Relaxed point defects in Y2ZnO4 (C2/m)

Each is one defect in a periodic cell, named by the atoms that it adds and removes. Nearby atoms may have rearranged, and its site needn't be the most stable one. Unless it was free, the lattice is the bulk crystal's, which may come from another functional.

Y in place of one O atom (O39Y21Zn10, charge +4, atomic moments summing to 0.6 μB), loosely relaxed in r2SCAN:
70
Lattice="-5.0206 0 8.3277 -6.6782 8.8533 -0.0006 -6.6782 -8.8533 -0.0006" pbc="T T T"
Y -6.801 -2.163 0.31
O -4.784 -3.078 0.42
O -10.982 -1.706 0.532
O -4.333 0.048 0.549
O -4.277 3.622 0.542
O -10.913 1.663 0.552
Y -9.772 -3.511 1.573
Y -3.128 -1.695 1.577
Y -2.983 1.794 1.556
Y -9.592 3.377 1.588
Zn -12.453 -1.757 1.667
O -7.417 -0.472 1.698
Y -9.789 -0.077 1.66
Zn -5.739 0.398 1.725
Zn -12.386 1.682 1.708
Zn -5.725 3.614 1.692
Zn -5.393 -3.742 2.104
O -7.356 -3.448 2.116
O -7.459 -7.077 2.319
O -7.478 3.513 2.296
O -7.535 7.119 2.253
O -9.617 5.248 2.775
O -9.485 -5.268 2.855
O -9.492 -1.806 2.926
O -2.859 0.044 2.936
O -9.379 1.637 2.92
O -11.848 -3.534 3.006
O -5.202 1.797 3.003
O -11.785 0.009 3.067
O -11.76 3.445 3.059
O -5.081 -1.861 3.193
Y -7.516 5.353 3.621
Y -7.461 -5.291 3.735
Y -7.394 -1.791 3.805
Y -14.156 -0.008 3.755
Y -7.408 1.849 3.909
Y -10.967 -5.234 4.525
Y -10.993 -1.75 4.592
Y -4.312 -0.026 4.591
Y -10.968 1.736 4.594
Y -10.935 5.305 4.665
O -6.629 0.021 5.078
O -6.585 -3.565 5.216
O -13.36 -1.799 5.162
O -6.646 3.578 5.248
O -13.319 1.791 5.316
O -8.939 -5.227 5.404
O -8.915 -1.75 5.449
O -8.951 1.755 5.48
O -8.854 5.277 5.479
O -15.537 0.034 5.577
O -10.952 -7.023 5.951
O -10.966 3.514 6.047
O -11.012 -3.48 6.066
O -10.998 -0.045 6.105
O -10.921 7.074 6.07
Zn -12.917 -3.59 6.235
Zn -12.827 0.22 6.539
Zn -12.747 3.594 6.599
Zn -5.961 -1.871 6.714
Y -15.391 -1.794 6.721
Y -15.478 1.912 6.704
Zn -5.92 1.851 6.718
Y -8.752 -3.472 6.761
Y -8.665 -0.015 6.764
Y -8.786 3.46 6.756
O -7.394 1.805 7.75
O -7.427 -1.783 7.779
O -14.193 3.627 7.771
O -13.719 -3.07 7.902

Y in place of one Zn atom (O40Y21Zn9, charge +1), loosely relaxed in r2SCAN:
70
Lattice="-5.0206 0 8.3277 -6.6782 8.8533 -0.0006 -6.6782 -8.8533 -0.0006" pbc="T T T"
O -4.308 -3.545 0.549
O -4.347 0.004 0.505
O -11.071 -1.86 0.586
O -11.07 1.868 0.584
O -4.308 3.554 0.55
Y -9.696 -3.542 1.536
Y -3.063 1.779 1.55
Y -9.697 3.547 1.538
Y -3.063 -1.774 1.551
Y -9.854 0.002 1.637
Zn -5.715 -3.568 1.728
Zn -5.714 3.57 1.73
Zn -12.449 -1.844 1.776
Zn -5.701 0.002 1.757
Zn -12.448 1.847 1.774
O -7.464 -3.561 2.317
O -7.485 0.001 2.272
O -7.466 3.564 2.317
O -7.516 -7.065 2.361
O -7.516 7.071 2.363
O -9.498 -5.296 2.872
O -9.472 -1.786 2.854
O -2.838 0.004 2.856
O -9.474 1.792 2.856
O -9.5 5.301 2.872
O -5.114 1.771 3.048
O -11.808 -3.538 3.086
O -5.113 -1.768 3.05
O -11.803 0.002 3.059
O -11.807 3.542 3.085
Y -7.409 -1.769 3.716
Y -14.143 0.004 3.703
Y -7.409 1.771 3.715
Y -7.441 -5.294 3.775
Y -7.444 5.298 3.772
Y -10.936 -5.306 4.549
Y -10.864 -1.81 4.53
Y -10.869 1.814 4.532
Y -10.937 5.307 4.55
Y -4.253 0.002 4.55
O -6.563 0 5.242
O -6.548 -3.57 5.283
O -13.17 1.687 5.34
O -6.55 3.57 5.275
O -8.876 -5.333 5.448
O -8.809 -1.818 5.419
O -13.164 -1.696 5.351
O -8.81 1.821 5.418
O -8.877 5.334 5.446
O -15.517 -0.002 5.457
O -10.689 0.001 5.905
O -10.914 -7.089 5.984
O -10.87 -3.54 6.011
O -10.873 3.541 6.015
O -10.914 7.091 5.985
Zn -12.63 -3.599 6.588
Zn -5.99 -1.785 6.566
Y -12.663 0.003 6.635
Zn -5.991 1.796 6.563
Zn -12.625 3.619 6.602
Y -8.576 0.002 6.723
Y -8.646 -3.55 6.763
Y -15.475 -1.792 6.816
Y -15.474 1.793 6.813
Y -8.644 3.554 6.764
O -14.049 -3.496 7.753
O -7.369 -1.788 7.778
O -7.37 1.789 7.776
O -14.049 3.494 7.755
O -14.327 0.002 7.892

Zn in place of one O atom (O39Y20Zn11, charge +2), loosely relaxed in r2SCAN:
70
Lattice="-5.0206 0 8.3277 -6.6782 8.8533 -0.0006 -6.6782 -8.8533 -0.0006" pbc="T T T"
Zn -7.593 -0.014 0.306
O -11.018 -1.735 0.514
O -11.018 1.739 0.515
O -4.326 -3.539 0.551
O -4.309 0.002 0.557
O -4.326 3.544 0.551
Y -3.023 -1.774 1.538
Y -3.023 1.775 1.537
Y -9.71 -3.54 1.552
Zn -12.474 -2.013 1.631
Zn -12.473 2.015 1.634
Y -9.71 3.541 1.551
Zn -5.748 -3.507 1.701
Zn -5.751 3.508 1.696
Y -10.147 0.001 1.775
Zn -5.484 0.002 2.012
O -7.435 -0.003 2.168
O -7.497 -7.068 2.29
O -7.494 -3.515 2.303
O -7.494 3.517 2.301
O -7.497 7.069 2.289
O -9.506 -5.302 2.855
O -9.52 -1.757 2.878
O -2.839 0.002 2.93
O -9.519 1.759 2.879
O -9.506 5.304 2.855
O -11.834 -3.538 2.997
O -11.835 3.541 2.997
O -5.134 -1.739 3.074
O -11.833 0.001 3.148
O -5.135 1.74 3.072
Y -7.456 -5.293 3.743
Y -14.123 0 3.708
Y -7.455 5.295 3.743
Y -7.453 -1.773 3.771
Y -7.455 1.774 3.77
Y -10.972 -5.303 4.518
Y -10.971 5.304 4.519
Y -10.962 -1.774 4.59
Y -10.963 1.774 4.591
Y -4.237 0 4.656
O -6.591 -3.529 5.229
O -6.581 0.001 5.213
O -6.592 3.527 5.227
O -13.305 -1.73 5.261
O -13.303 1.727 5.263
O -8.907 -5.269 5.41
O -8.891 -1.779 5.439
O -8.891 1.777 5.439
O -8.907 5.266 5.41
O -15.489 0 5.59
O -10.903 -7.047 5.994
O -10.926 -3.554 5.99
O -10.901 0 5.95
O -10.925 3.553 5.991
O -10.903 7.047 5.994
Zn -12.79 0.001 6.34
Zn -12.647 -3.595 6.621
Zn -5.994 -1.798 6.561
Zn -5.996 1.8 6.558
Zn -12.647 3.597 6.621
Y -15.397 -1.889 6.702
Y -15.397 1.889 6.704
Y -8.684 -3.516 6.765
Y -8.688 0 6.757
Y -8.684 3.515 6.765
O -14.084 -3.541 7.749
O -14.085 3.539 7.749
O -7.389 -1.781 7.752
O -7.389 1.778 7.752

Zn in place of one O atom (O39Y20Zn11, charge +4), relaxed in r2SCAN:
70
Lattice="-5.0206 0 8.3277 -6.6782 8.8533 -0.0006 -6.6782 -8.8533 -0.0006" pbc="T T T"
O -11.33 1.238 0.399
O -11.075 -1.624 0.478
O -4.337 0.025 0.582
O -4.316 -3.561 0.671
O -4.317 3.567 0.652
Y -9.541 -0.018 1.5
Y -3.053 -1.747 1.597
Y -3.013 1.773 1.575
Y -9.678 -3.592 1.672
Zn -12.402 -2.191 1.659
Zn -5.756 0.062 1.712
Zn -12.4 2.126 1.655
Y -9.651 3.656 1.701
Zn -5.733 -3.465 1.846
Zn -5.726 3.457 1.836
O -7.374 7.114 2.349
O -7.391 -7.113 2.367
O -7.499 -3.503 2.433
O -7.465 0.01 2.378
O -7.496 3.539 2.433
O -9.681 1.706 2.829
O -9.453 -5.347 2.948
O -9.644 -1.682 2.905
O -2.836 0.016 2.921
O -11.787 3.562 3.016
O -9.459 5.379 2.998
O -11.779 -3.581 3.072
O -5.117 -1.778 3.22
O -5.141 1.781 3.151
Y -7.406 -5.318 3.829
Y -7.466 -1.741 3.823
Y -14.218 0 3.799
Y -7.463 1.763 3.821
Y -7.393 5.329 3.859
Y -10.899 -5.407 4.629
Y -4.318 0.025 4.557
Y -10.911 -1.931 4.714
Y -10.916 1.948 4.676
Y -10.902 5.448 4.695
O -13.207 -1.674 5.191
O -13.223 1.698 5.21
O -6.637 0.008 5.302
O -6.51 -3.509 5.405
O -6.523 3.53 5.373
O -8.835 -5.335 5.509
O -8.876 -1.846 5.511
O -15.582 -0.045 5.533
O -8.89 1.867 5.477
O -8.854 5.366 5.549
O -10.848 0.02 5.795
O -10.887 -7.184 6.148
O -10.871 -3.648 6.109
O -10.908 3.644 6.1
O -10.942 7.319 6.335
Zn -12.557 0.079 6.495
Zn -6.121 -1.793 6.569
Zn -6.02 1.792 6.602
Y -15.181 1.777 6.739
Zn -12.538 -3.895 6.82
Y -14.977 -1.807 6.77
Y -8.678 0.013 6.78
Zn -12.614 3.755 6.79
Y -8.677 -3.565 6.882
Y -8.678 3.568 6.873
Zn -17.218 -0.198 7.717
O -7.455 -1.769 7.836
O -13.889 0.03 7.762
O -7.411 1.777 7.801
O -13.982 -3.572 7.887
O -14.071 3.481 7.887

Zn in place of one O atom (O39Y20Zn11, charge -2), loosely relaxed in r2SCAN:
70
Lattice="-5.0206 0 8.3277 -6.6782 8.8533 -0.0006 -6.6782 -8.8533 -0.0006" pbc="T T T"
Zn -7.653 -1.078 0.158
O -11.029 -1.71 0.52
O -11.002 1.705 0.512
O -4.406 3.495 0.54
O -4.366 -3.527 0.575
O -4.236 -0.012 0.577
Zn -6.204 2.846 0.835
Zn -6.141 -2.939 0.977
Y -9.842 -3.579 1.583
Y -3.02 -1.765 1.575
Y -3.044 1.754 1.57
Y -9.788 3.569 1.551
Y -9.901 0.002 1.709
Zn -12.406 -1.892 1.757
Zn -5.642 -0.012 1.844
Zn -12.397 1.893 1.752
O -7.454 3.499 2.177
O -7.475 -7.093 2.333
O -7.499 -3.543 2.288
O -7.535 -0.082 2.25
O -7.475 7.095 2.34
O -9.528 -5.332 2.85
O -9.48 5.302 2.844
O -9.559 -1.779 2.902
O -9.518 1.783 2.869
O -2.756 -0.004 2.967
O -11.778 -3.403 3.124
O -5.109 -1.649 3.09
O -5.128 1.593 3.068
O -11.776 3.41 3.099
O -11.791 0.024 3.158
Y -7.413 -5.266 3.727
Y -7.468 -1.805 3.743
Y -7.436 1.775 3.678
Y -7.383 5.245 3.736
Y -14.058 -0.003 3.876
Y -11.036 -5.255 4.483
Y -11.013 5.292 4.456
Y -4.26 -0.003 4.592
Y -10.97 1.781 4.586
Y -11.034 -1.728 4.652
O -6.616 3.393 5.091
O -6.613 -3.432 5.164
O -13.339 -1.889 5.221
O -6.584 -0.009 5.286
O -13.332 1.917 5.261
O -8.943 -5.228 5.384
O -8.882 1.755 5.417
O -8.92 5.252 5.376
O -8.925 -1.731 5.457
O -15.51 0.014 5.6
O -10.905 -7.029 5.963
O -10.959 -3.559 6
O -10.928 3.599 5.958
O -10.89 7.035 5.968
O -10.923 0.08 6.12
Zn -6 -1.827 6.51
Zn -6.036 1.821 6.46
Y -15.352 -1.885 6.681
Y -15.389 1.905 6.676
Y -8.668 3.526 6.739
Y -8.702 -3.506 6.76
Y -8.632 0.017 6.761
Zn -12.592 3.29 6.772
Zn -12.491 -3.082 6.998
Zn -11.95 0.963 7.511
O -14.163 -3.621 7.748
O -14.165 3.627 7.727
O -7.361 -1.795 7.768
O -7.364 1.797 7.762

Zn in place of one O atom (O39Y20Zn11, charge -4), loosely relaxed in r2SCAN:
70
Lattice="-5.0206 0 8.3277 -6.6782 8.8533 -0.0006 -6.6782 -8.8533 -0.0006" pbc="T T T"
O -4.294 -3.527 0.517
O -10.973 -1.803 0.541
O -10.985 1.606 0.454
O -4.281 0.046 0.604
O -4.322 3.554 0.587
Zn -12.884 1.05 0.68
Zn -6.037 -2.981 1.014
Zn -12.718 -1.399 1.134
Zn -5.968 -0.437 1.348
Y -9.802 -3.568 1.631
Y -3.066 -1.771 1.59
Y -3.009 1.741 1.57
Y -9.964 3.546 1.639
Y -9.887 -0.005 1.758
Zn -5.692 3.434 1.865
O -7.371 -7.16 2.1
O -7.465 -3.551 2.206
O -7.524 3.503 2.327
O -7.465 7.026 2.275
O -7.531 0.013 2.408
O -9.41 -5.365 2.856
O -9.516 -1.837 2.93
O -2.745 0.008 2.931
O -9.554 1.774 2.923
O -9.542 5.339 2.899
O -11.759 -3.74 3.119
O -5.109 -1.636 3.127
O -11.724 -0.088 3.197
O -5.09 1.877 3.179
O -11.681 3.553 3.282
Y -7.263 -5.324 3.644
Y -7.45 5.299 3.685
Y -7.398 -1.829 3.776
Y -13.999 0.001 3.77
Y -7.454 1.761 3.761
Y -4.274 0.029 4.536
Y -10.856 -5.299 4.565
Y -10.993 -1.771 4.632
Y -11.065 1.797 4.607
Y -11.107 5.299 4.623
O -6.672 -3.52 5.011
O -13.358 1.755 5.032
O -13.315 -1.984 5.134
O -6.544 0.17 5.346
O -6.595 3.53 5.327
O -8.802 -5.26 5.404
O -8.859 -1.717 5.461
O -15.484 -0.001 5.528
O -8.936 1.792 5.462
O -8.934 5.262 5.451
O -10.829 -7.029 6.033
O -10.868 -3.564 6.029
O -10.954 7.153 6.038
O -10.933 -0.034 6.062
O -10.984 3.585 6.176
Zn -12.717 -3.649 6.396
Zn -5.972 1.819 6.554
Y -15.191 1.888 6.649
Y -8.366 -3.506 6.704
Y -15.399 -1.822 6.678
Y -8.68 0.011 6.773
Y -8.755 3.525 6.778
Zn -5.593 -0.899 7.264
Zn -12.33 0.518 7.343
Zn -12.284 2.89 7.471
O -14.002 -3.456 7.792
O -7.303 -1.678 7.785
O -7.407 1.85 7.761
O -14.054 3.621 7.837
Zn -12.819 -1.634 8.227

Zn in place of one O atom (O39Y20Zn11, charge +3, atomic moments summing to 0.6 μB), loosely relaxed in r2SCAN:
70
Lattice="-5.0206 0 8.3277 -6.6782 8.8533 -0.0006 -6.6782 -8.8533 -0.0006" pbc="T T T"
O -10.94 -1.678 0.541
O -4.577 0.006 0.495
O -10.942 1.684 0.542
O -4.352 -3.548 0.555
O -4.353 3.549 0.554
Zn -5.801 -3.583 1.646
Y -9.727 -3.525 1.559
Y -3.058 -1.806 1.555
Y -9.768 0.001 1.645
Y -3.059 1.806 1.556
Y -9.726 3.524 1.559
Zn -5.804 3.579 1.641
Zn -12.388 -1.776 1.724
Zn -12.389 1.777 1.725
O -7.395 0.002 1.771
Zn -5.471 -0.001 2.233
O -7.498 -7.092 2.27
O -7.499 -3.543 2.316
O -7.5 3.542 2.315
O -7.497 7.092 2.271
O -9.521 -5.309 2.849
O -9.519 5.309 2.848
O -9.481 -1.736 2.899
O -2.918 0 2.904
O -9.482 1.739 2.899
O -11.812 -3.472 3.047
O -11.813 3.475 3.047
O -5.136 -1.741 3.125
O -11.799 0 3.097
O -5.137 1.739 3.128
Y -7.462 -5.324 3.733
Y -14.186 0.001 3.661
Y -7.46 5.322 3.733
Y -7.444 -1.791 3.78
Y -7.444 1.791 3.78
Y -10.997 -5.286 4.512
Y -10.994 5.286 4.512
Y -10.986 -1.756 4.576
Y -10.985 1.756 4.576
Y -4.262 0.001 4.734
O -6.627 -3.501 5.237
O -13.339 -1.719 5.246
O -6.62 -0.003 5.158
O -13.338 1.718 5.243
O -6.628 3.498 5.237
O -8.935 -5.247 5.398
O -8.941 -1.735 5.448
O -8.941 1.73 5.448
O -8.934 5.246 5.397
O -15.497 0 5.61
O -10.929 -7.028 6.032
O -10.96 -3.527 5.991
O -10.959 3.527 5.991
O -10.928 7.028 6.03
O -11.048 0 6.245
Zn -13.042 0.001 6.288
Zn -12.673 -3.56 6.637
Zn -6.002 -1.894 6.615
Zn -6.002 1.896 6.618
Zn -12.671 3.567 6.636
Y -15.456 -1.922 6.722
Y -8.598 0 6.749
Y -15.455 1.921 6.722
Y -8.724 -3.504 6.757
Y -8.723 3.503 6.756
O -14.12 -3.56 7.745
O -14.118 3.557 7.744
O -7.424 -1.759 7.769
O -7.424 1.753 7.769
Zn -11.527 0.009 8.234

Zn in place of one O atom (O39Y20Zn11, charge +1, atomic moments summing to 0.6 μB), loosely relaxed in r2SCAN:
70
Lattice="-5.0206 0 8.3277 -6.6782 8.8533 -0.0006 -6.6782 -8.8533 -0.0006" pbc="T T T"
Zn -7.369 -1.012 0.329
O -11.003 -1.7 0.517
O -10.995 1.723 0.521
O -4.321 3.533 0.536
O -4.337 -3.526 0.552
O -4.262 0.016 0.566
Zn -5.953 -3.093 1.329
Y -9.761 -3.554 1.559
Y -3.01 -1.763 1.553
Y -2.995 1.775 1.554
Zn -5.774 3.481 1.644
Y -9.764 3.558 1.565
Zn -12.43 -1.863 1.704
Y -9.946 0.02 1.69
Zn -12.397 1.892 1.758
Zn -5.561 0.07 1.909
O -7.502 -0.072 2.093
O -7.48 -7.081 2.338
O -7.5 -3.528 2.29
O -7.506 3.53 2.261
O -7.484 7.089 2.337
O -9.521 -5.302 2.865
O -9.526 -1.762 2.88
O -2.817 0.005 2.942
O -9.513 1.764 2.882
O -9.504 5.313 2.853
O -11.823 -3.508 3.017
O -5.148 -1.698 3.025
O -5.153 1.738 3.019
O -11.788 0.01 3.079
O -11.804 3.417 3.122
Y -7.439 -5.273 3.724
Y -7.459 1.769 3.736
Y -7.454 -1.774 3.774
Y -14.121 0.005 3.776
Y -7.435 5.27 3.761
Y -11.01 -5.252 4.539
Y -11.004 5.263 4.478
Y -10.968 -1.757 4.588
Y -4.266 0.003 4.611
Y -10.954 1.78 4.614
O -6.628 3.415 5.111
O -6.612 -3.501 5.194
O -6.594 -0.005 5.18
O -13.305 -1.726 5.271
O -8.918 -5.248 5.407
O -8.899 -1.755 5.441
O -13.307 1.718 5.369
O -8.893 1.762 5.441
O -8.926 5.261 5.393
O -15.531 -0.002 5.588
O -10.919 7.039 5.945
O -10.92 -7.038 5.956
O -10.96 -3.52 6.021
O -10.926 0.001 5.99
O -10.933 3.556 6.029
Zn -5.997 -1.821 6.539
Zn -12.79 0.021 6.526
Zn -6.025 1.851 6.496
Y -15.435 -1.89 6.695
Y -15.435 1.89 6.697
Zn -12.651 3.491 6.665
Y -8.636 3.527 6.738
Y -8.682 -3.503 6.757
Y -8.681 0.009 6.763
Zn -12.505 -3.045 6.954
O -14.117 -3.553 7.746
O -7.373 -1.777 7.753
O -7.371 1.782 7.752
O -14.119 3.559 7.756

Zn in place of one O atom (O39Y20Zn11, charge -1, atomic moments summing to 0.5 μB), loosely relaxed in r2SCAN:
70
Lattice="-5.0206 0 8.3277 -6.6782 8.8533 -0.0006 -6.6782 -8.8533 -0.0006" pbc="T T T"
Zn -7.532 -1.102 0.3
O -11.034 -1.703 0.518
O -11.002 1.698 0.503
O -4.41 3.493 0.531
O -4.36 -3.517 0.56
O -4.233 -0.006 0.56
Zn -6.184 2.883 0.896
Zn -6.052 -3.025 1.173
Y -9.782 3.562 1.545
Y -9.863 -3.576 1.574
Y -2.995 -1.758 1.568
Y -3.03 1.757 1.564
Y -9.941 -0.003 1.724
Zn -12.411 1.904 1.727
Zn -12.414 -1.886 1.758
Zn -5.609 0.002 1.868
O -7.544 -0.1 2.203
O -7.469 3.498 2.177
O -7.481 -7.092 2.323
O -7.524 -3.531 2.27
O -7.478 7.101 2.346
O -9.538 -5.326 2.846
O -9.486 5.303 2.832
O -9.564 -1.782 2.907
O -9.519 1.778 2.864
O -5.128 -1.683 3.05
O -2.769 -0.003 2.972
O -11.784 -3.4 3.129
O -5.141 1.595 3.057
O -11.783 3.426 3.076
O -11.791 0.022 3.156
Y -7.431 -5.274 3.725
Y -7.438 1.77 3.682
Y -7.394 5.247 3.731
Y -7.48 -1.795 3.759
Y -14.067 0.005 3.884
Y -11.014 5.271 4.45
Y -11.05 -5.237 4.486
Y -4.265 0 4.595
Y -10.974 1.782 4.571
Y -11.03 -1.724 4.653
O -6.624 3.398 5.085
O -6.619 -3.449 5.154
O -13.355 -1.886 5.231
O -13.357 1.925 5.233
O -6.591 -0.019 5.252
O -8.964 -5.208 5.379
O -8.882 1.756 5.409
O -8.933 5.236 5.371
O -8.926 -1.736 5.455
O -15.511 0.009 5.624
O -10.912 -7.026 5.944
O -10.898 7.025 5.945
O -10.98 -3.529 6.045
O -10.941 3.57 5.976
O -10.9 0.083 6.101
Zn -5.996 -1.854 6.505
Zn -6.031 1.836 6.461
Y -15.392 -1.906 6.677
Y -8.595 0.014 6.747
Y -15.422 1.919 6.663
Zn -12.638 3.289 6.711
Y -8.66 3.518 6.736
Y -8.706 -3.5 6.757
Zn -12.563 -3.012 6.931
Zn -11.71 0.982 7.565
O -14.168 3.608 7.724
O -14.168 -3.615 7.751
O -7.353 -1.799 7.76
O -7.357 1.797 7.755

Zn in place of one O atom (O39Y20Zn11, charge -3, atomic moments summing to 0.6 μB), loosely relaxed in r2SCAN:
70
Lattice="-5.0206 0 8.3277 -6.6782 8.8533 -0.0006 -6.6782 -8.8533 -0.0006" pbc="T T T"
O -4.25 -3.485 0.521
O -10.909 -1.753 0.524
O -10.992 1.616 0.458
O -4.309 0.041 0.584
O -4.328 3.58 0.571
Zn -12.895 1.053 0.703
Zn -12.608 -1.378 1.29
Zn -5.999 -0.379 1.327
Zn -5.868 -3.047 1.365
Y -9.808 -3.548 1.639
Y -3.017 -1.748 1.573
Y -3.029 1.759 1.571
Y -9.935 3.559 1.63
Y -9.854 0.011 1.746
Zn -5.699 3.475 1.855
O -7.398 -7.154 2.121
O -7.495 -3.506 2.229
O -7.535 3.524 2.303
O -7.464 7.044 2.289
O -7.544 0.032 2.388
O -9.414 -5.345 2.849
O -9.518 -1.812 2.946
O -2.774 0.016 2.932
O -9.555 1.788 2.911
O -9.548 5.362 2.911
O -5.149 -1.696 3.039
O -11.767 -3.706 3.106
O -11.75 -0.112 3.133
O -5.092 1.891 3.145
O -11.69 3.595 3.256
Y -7.283 -5.313 3.653
Y -7.467 5.309 3.688
Y -7.422 -1.778 3.823
Y -14.026 0.015 3.772
Y -7.451 1.777 3.751
Y -4.297 0.025 4.535
Y -10.862 -5.289 4.551
Y -11.009 -1.776 4.631
Y -11.071 1.783 4.562
Y -11.115 5.307 4.643
O -6.682 -3.509 5.016
O -13.355 1.781 5.031
O -13.341 -1.973 5.154
O -6.568 0.172 5.265
O -6.612 3.526 5.312
O -8.814 -5.256 5.402
O -8.95 1.784 5.444
O -8.887 -1.722 5.479
O -15.49 0.005 5.528
O -8.949 5.24 5.478
O -10.847 -7.041 5.993
O -10.873 -3.559 6.014
O -10.942 -0.015 6.031
O -10.951 7.166 6.038
O -11.004 3.528 6.156
Zn -12.724 -3.686 6.357
Zn -5.979 1.758 6.553
Y -8.366 -3.503 6.701
Y -15.381 -1.827 6.654
Y -15.249 1.885 6.656
Y -8.671 0.011 6.763
Y -8.768 3.489 6.771
Zn -12.379 0.376 7.298
Zn -12.38 2.833 7.31
Zn -5.501 -0.931 7.401
O -13.932 -3.385 7.819
O -7.272 -1.658 7.777
O -7.422 1.839 7.754
O -14.068 3.591 7.822
Zn -12.609 -1.873 8.295

Zn in place of one Y atom (O40Y19Zn11, charge -1), relaxed in r2SCAN:
70
Lattice="-5.0206 0 8.3277 -6.6782 8.8533 -0.0006 -6.6782 -8.8533 -0.0006" pbc="T T T"
O -4.38 -0.007 0.507
O -4.342 -3.543 0.567
O -11.021 -1.779 0.56
O -11.029 1.753 0.56
O -4.342 3.526 0.566
Y -3.074 -1.784 1.542
Y -3.079 1.762 1.54
Y -9.737 -3.561 1.578
Y -9.683 -0.014 1.554
Y -9.744 3.538 1.578
Zn -5.717 -3.596 1.803
Zn -12.405 -1.591 1.79
Zn -5.725 -0.009 1.761
Zn -12.42 1.52 1.77
Zn -5.729 3.57 1.786
O -7.487 -7.228 2.399
O -7.49 -3.607 2.357
O -7.48 -0.011 2.352
O -7.495 3.586 2.354
O -7.487 7.208 2.401
O -2.999 -0.009 2.806
O -9.494 -5.361 2.88
O -9.481 -1.802 2.873
O -9.484 1.779 2.87
O -9.495 5.339 2.88
O -11.674 -0.016 2.997
O -11.792 -3.573 3.091
O -5.158 -1.806 3.068
O -5.158 1.789 3.064
O -11.785 3.568 3.109
Zn -14.495 -0.012 3.561
Y -7.42 -5.419 3.771
Y -7.439 -1.812 3.763
Y -7.44 1.791 3.758
Y -7.424 5.398 3.774
Y -10.936 -5.325 4.584
Y -10.953 -1.781 4.568
Y -4.268 -0.012 4.574
Y -10.954 1.762 4.566
Y -10.936 5.306 4.588
O -6.56 -3.521 5.314
O -15.44 -0.011 5.314
O -6.573 -0.007 5.281
O -6.562 3.503 5.304
O -8.867 -5.332 5.448
O -13.191 -1.911 5.4
O -8.885 1.769 5.446
O -13.192 1.893 5.395
O -8.886 -1.789 5.45
O -8.868 5.308 5.452
O -10.875 -7.126 6.012
O -10.868 -3.582 6.027
O -10.928 -0.009 5.951
O -10.868 3.559 6.031
O -10.874 7.108 6.017
Zn -12.814 -0.006 6.295
Zn -12.649 -3.538 6.601
Zn -5.985 -1.783 6.564
Zn -5.986 1.759 6.561
Zn -12.649 3.517 6.602
Y -8.699 -0.009 6.748
Y -8.66 -3.562 6.774
Y -15.307 -1.766 6.758
Y -15.309 1.744 6.757
Y -8.661 3.539 6.775
O -14.067 -0.011 7.733
O -14.069 -3.574 7.8
O -7.383 -1.773 7.775
O -7.383 1.749 7.774
O -14.072 3.545 7.801
